Relaxed structures: P63mc GaN(10-10) on C2/m HgCdO2(100)

4 cells of GaN(10-10) on 3 of HgCdO2(100), with [1-210] along [001]; the film is strained by +1.6% and +0.2% in the plane and −0.6% along its normal. The learned potential PET-MAD placed the film on the substrate, for up to three pairs of terminations. DFT then relaxed up to 6 Å on each side of the interface, with the rest of the substrate held and the rest of the film rigid, and the same atoms of each slab alone.

The interface (24 Cd, 56 Ga, 24 Hg, 56 N and 48 O atoms), relaxed in r2SCAN+rVV10:
208
Lattice="0 6.4658 0 -10.3898 0 0 0 0 53.76" pbc="T T F"
O -8.657 3.6 6.53
O -5.194 3.6 6.53
O -1.731 3.6 6.53
Hg -8.657 5.488 7.054
Hg -5.194 5.488 7.054
Hg -1.73 5.488 7.054
Cd -6.927 2.368 7.162
Cd -3.464 2.368 7.162
Cd 0 2.368 7.162
O -8.659 0.922 7.605
O -5.196 0.922 7.605
O -1.732 0.922 7.605
O -6.926 2.713 9.407
O -3.463 2.713 9.407
O 0.001 2.713 9.407
Cd -8.659 1.331 9.941
Cd -5.196 1.331 9.941
Cd -1.732 1.331 9.941
Hg -6.926 4.574 10.019
Hg -3.463 4.574 10.019
Hg 0 4.574 10.019
O -6.928 6.443 10.612
O -3.465 6.443 10.612
O -0.002 6.443 10.612
O -8.658 1.889 12.181
O -5.195 1.889 12.181
O -1.732 1.889 12.181
Cd -6.926 0.526 12.867
Cd -3.463 0.526 12.867
Cd 0 0.526 12.867
Hg -8.658 3.759 12.867
Hg -5.195 3.759 12.867
Hg -1.732 3.759 12.867
O -8.658 5.628 13.553
O -5.195 5.628 13.553
O -1.732 5.628 13.553
O -6.926 1.137 15.095
O -3.463 1.137 15.095
O 0 1.137 15.095
Hg -6.926 3.007 15.781
Hg -3.463 3.007 15.781
Hg 0 3.007 15.781
Cd -8.658 6.24 15.781
Cd -5.195 6.24 15.781
Cd -1.732 6.24 15.781
O -6.926 4.877 16.467
O -3.463 4.877 16.467
O 0 4.877 16.467
O -8.658 0.385 18.009
O -5.195 0.385 18.009
O -1.732 0.385 18.009
Hg -8.658 2.255 18.695
Hg -5.195 2.255 18.695
Hg -1.732 2.255 18.695
Cd -6.926 5.488 18.695
Cd -3.463 5.488 18.695
Cd 0 5.488 18.695
O -8.658 4.125 19.38
O -5.195 4.125 19.38
O -1.732 4.125 19.38
O -6.926 6.099 20.923
O -3.463 6.099 20.923
O 0 6.099 20.923
Hg -6.926 1.503 21.609
Hg -3.463 1.503 21.609
Hg 0 1.503 21.609
Cd -8.658 4.736 21.609
Cd -5.195 4.736 21.609
Cd -1.732 4.736 21.609
O -6.926 3.373 22.294
O -3.463 3.373 22.294
O 0 3.373 22.294
O -5.226 5.249 23.873
O -8.643 5.337 23.901
O -1.7 5.277 23.875
Hg -5.245 0.674 24.407
Hg -1.667 0.704 24.412
Cd -3.46 3.882 24.457
Cd -7.007 3.912 24.56
Cd -10.3 3.961 24.555
Hg -8.67 0.688 24.707
O -5.303 2.567 24.923
O -1.595 2.602 24.916
O -8.692 2.5 25.493
O -3.447 4.247 26.707
O -6.951 4.293 26.917
O -3.404 1.617 27.03
O -10.314 4.394 26.968
Cd -1.726 2.988 27.127
Hg -3.434 6.164 27.122
Cd -5.111 2.942 27.154
Hg -6.753 6.169 27.498
Hg -0.125 6.244 27.655
Cd -8.678 2.933 27.799
O -6.51 1.6 28.118
O -0.398 1.681 28.298
Ga -6.572 1.879 30.008
N -3.162 1.939 30.027
Ga -1.298 1.882 30.01
N -8.456 2.01 30.001
N -8.415 5.186 29.963
N -3.227 5.176 29.967
Ga -6.591 5.135 30.272
Ga -1.42 5.144 30.271
N -5.805 0.302 30.846
Ga -3.831 0.348 30.776
Ga -9.051 0.352 30.787
N -5.8 3.499 30.794
Ga -3.824 3.526 30.766
N -0.616 3.531 30.842
N -0.603 0.281 30.88
Ga -9.066 3.589 30.855
N -8.416 0.329 32.682
Ga -6.464 0.319 32.716
N -3.231 0.309 32.7
Ga -1.285 0.315 32.727
Ga -6.459 3.523 32.704
Ga -1.292 3.529 32.715
N -8.411 3.562 32.713
N -3.237 3.555 32.696
Ga -9.047 1.936 33.581
N -5.812 1.926 33.58
Ga -3.846 1.931 33.573
N -0.618 1.928 33.582
Ga -9.052 5.18 33.583
N -5.823 5.153 33.57
Ga -3.857 5.165 33.578
N -0.623 5.154 33.581
N -8.42 1.932 35.427
Ga -6.46 1.929 35.419
N -3.225 1.932 35.427
Ga -1.265 1.929 35.419
N -8.42 5.165 35.427
Ga -6.46 5.162 35.419
N -3.225 5.165 35.427
Ga -1.265 5.162 35.419
Ga -9.057 0.315 36.325
N -5.822 0.314 36.317
Ga -3.862 0.315 36.325
N -0.627 0.314 36.317
Ga -9.057 3.548 36.325
N -5.822 3.547 36.317
Ga -3.862 3.548 36.325
N -0.627 3.547 36.317
N -8.42 0.316 38.166
Ga -6.46 0.313 38.158
N -3.225 0.316 38.166
Ga -1.265 0.313 38.158
N -8.42 3.549 38.166
Ga -6.46 3.546 38.158
N -3.225 3.549 38.166
Ga -1.265 3.546 38.158
Ga -9.057 1.931 39.065
N -5.822 1.931 39.056
Ga -3.862 1.931 39.065
N -0.627 1.931 39.056
Ga -9.057 5.164 39.065
N -5.822 5.164 39.056
Ga -3.862 5.164 39.065
N -0.627 5.164 39.056
N -8.42 1.932 40.906
Ga -6.46 1.929 40.898
N -3.225 1.932 40.906
Ga -1.265 1.929 40.898
N -8.42 5.165 40.906
Ga -6.46 5.162 40.898
N -3.225 5.165 40.906
Ga -1.265 5.162 40.898
Ga -9.057 0.315 41.804
N -5.822 0.314 41.796
Ga -3.862 0.315 41.804
N -0.627 0.314 41.796
Ga -9.057 3.548 41.804
N -5.822 3.547 41.796
Ga -3.862 3.548 41.804
N -0.627 3.547 41.796
N -8.412 0.314 43.648
Ga -6.447 0.313 43.646
N -3.217 0.314 43.648
Ga -1.252 0.313 43.646
N -8.412 3.547 43.648
Ga -6.447 3.546 43.646
N -3.217 3.547 43.648
Ga -1.252 3.546 43.646
Ga -9.077 1.931 44.489
N -5.829 1.93 44.527
Ga -3.882 1.931 44.489
N -0.634 1.93 44.527
Ga -9.077 5.164 44.489
N -5.829 5.163 44.527
Ga -3.882 5.164 44.489
N -0.634 5.163 44.527
N -8.395 1.93 46.393
N -3.2 1.93 46.393
N -8.395 5.163 46.393
N -3.2 5.163 46.393
Ga -6.441 1.929 46.453
Ga -1.246 1.929 46.453
Ga -6.441 5.161 46.453
Ga -1.246 5.161 46.453
Ga -9.216 0.313 46.982
Ga -4.021 0.313 46.982
Ga -9.216 3.546 46.982
Ga -4.021 3.546 46.982
N -5.818 0.312 47.224
N -0.623 0.312 47.224
N -5.818 3.545 47.224
N -0.623 3.545 47.224

The strained slab of P63mc GaN(10-10) alone (56 Ga and 56 N atoms), relaxed in r2SCAN+rVV10:
112
Lattice="0 6.4658 0 -10.3898 0 0 0 0 30.24" pbc="T T F"
N -8.403 1.916 6.515
N -3.208 1.916 6.515
N -8.403 5.149 6.515
N -3.208 5.149 6.515
Ga -6.605 1.916 6.739
Ga -1.41 1.916 6.739
Ga -6.605 5.149 6.739
Ga -1.41 5.149 6.739
Ga -9.027 0.3 7.274
N -5.787 0.299 7.339
Ga -3.832 0.3 7.274
N -0.592 0.299 7.339
Ga -9.027 3.533 7.274
N -5.787 3.532 7.339
Ga -3.832 3.533 7.274
N -0.592 3.532 7.339
N -8.415 0.3 9.207
Ga -6.471 0.299 9.238
N -3.22 0.3 9.207
Ga -1.276 0.299 9.238
N -8.415 3.533 9.207
Ga -6.471 3.532 9.238
N -3.22 3.533 9.207
Ga -1.276 3.532 9.238
Ga -9.036 1.916 10.083
N -5.807 1.916 10.086
Ga -3.841 1.916 10.083
N -0.613 1.916 10.086
Ga -9.036 5.149 10.083
N -5.807 5.149 10.086
Ga -3.841 5.149 10.083
N -0.613 5.149 10.086
N -8.414 1.918 11.937
Ga -6.454 1.915 11.929
N -3.219 1.918 11.937
Ga -1.259 1.915 11.929
Ga -6.454 5.148 11.929
Ga -1.259 5.148 11.929
N -8.414 5.151 11.937
N -3.219 5.151 11.937
Ga -9.051 0.3 12.835
N -5.816 0.3 12.827
Ga -3.856 0.3 12.835
N -0.621 0.3 12.827
Ga -9.051 3.533 12.835
N -5.816 3.533 12.827
Ga -3.856 3.533 12.835
N -0.621 3.533 12.827
N -8.414 0.301 14.677
Ga -6.454 0.299 14.669
N -3.219 0.301 14.677
Ga -1.259 0.299 14.669
N -8.414 3.534 14.677
Ga -6.454 3.531 14.669
N -3.219 3.534 14.677
Ga -1.259 3.531 14.669
Ga -9.051 1.917 15.575
N -5.816 1.916 15.566
Ga -3.856 1.917 15.575
N -0.621 1.916 15.566
Ga -9.051 5.15 15.575
N -5.816 5.149 15.566
Ga -3.856 5.15 15.575
N -0.621 5.149 15.566
N -8.414 1.918 17.416
Ga -6.454 1.915 17.408
N -3.219 1.918 17.416
Ga -1.259 1.915 17.408
Ga -6.454 5.148 17.408
Ga -1.259 5.148 17.408
N -8.414 5.151 17.416
N -3.219 5.151 17.416
Ga -9.051 0.3 18.314
N -5.816 0.3 18.306
Ga -3.856 0.3 18.314
N -0.621 0.3 18.306
Ga -9.051 3.533 18.314
N -5.816 3.533 18.306
Ga -3.856 3.533 18.314
N -0.621 3.533 18.306
N -8.406 0.3 20.158
Ga -6.441 0.299 20.156
N -3.211 0.3 20.158
Ga -1.246 0.299 20.156
N -8.406 3.533 20.158
Ga -6.441 3.532 20.156
N -3.211 3.533 20.158
Ga -1.246 3.532 20.156
Ga -9.071 1.917 20.999
N -5.823 1.916 21.038
Ga -3.876 1.917 20.999
N -0.628 1.916 21.038
Ga -9.071 5.15 20.999
N -5.823 5.149 21.038
Ga -3.876 5.15 20.999
N -0.628 5.149 21.038
N -8.389 1.915 22.903
N -3.194 1.915 22.903
N -8.389 5.148 22.903
N -3.194 5.148 22.903
Ga -6.435 1.914 22.963
Ga -1.24 1.914 22.963
Ga -6.435 5.147 22.963
Ga -1.24 5.147 22.963
Ga -9.21 0.299 23.492
Ga -4.015 0.299 23.492
Ga -9.21 3.532 23.492
Ga -4.015 3.532 23.492
N -5.812 0.298 23.734
N -0.617 0.298 23.734
N -5.812 3.53 23.734
N -0.617 3.53 23.734
